Relaxed crystal structures

Tl2Au4Se3 (Pmmn), relaxed in PBE:
{"group": "Pmmn", "origin": 2, "cell": {"a": 7.895, "b": 12.53, "c": 5.011}, "sites": [["Au", "4c", 0, 0, 0], ["Au", "4e", 0.25, 0.0879, 0.5684], ["Se", "4e", 0.25, 0.9367, 0.2528], ["Se", "2a", 0.25, 0.25, 0.8453], ["Tl", "4f", 0.979, 0.25, 0.2951]]}

Tl2CuAu3Se3 (P2/c), relaxed in r2SCAN+rVV10:
{"group": "P2/n", "cell": {"a": 11.918, "b": 4.742, "c": 7.661, "beta": 93.45}, "sites": [["Cu", "2a", 0, 0, 0], ["Au", "2d", 0, 0, 0.5], ["Au", "4g", 0.0786, 0.5617, 0.2312], ["Se", "4g", 0.9222, 0.2247, 0.2299], ["Se", "2e", 0.25, 0.8481, 0.25], ["Tl", "4g", 0.2617, 0.3059, 0.9695]]}

TlAuSe (Cmcm), relaxed in PBE:
{"group": "Cmcm", "cell": {"a": 6.723, "b": 7.663, "c": 7.316}, "sites": [["Au", "4a", 0, 0, 0], ["Se", "4c", 0, 0.2145, 0.25], ["Tl", "4c", 0, 0.6672, 0.25]]}
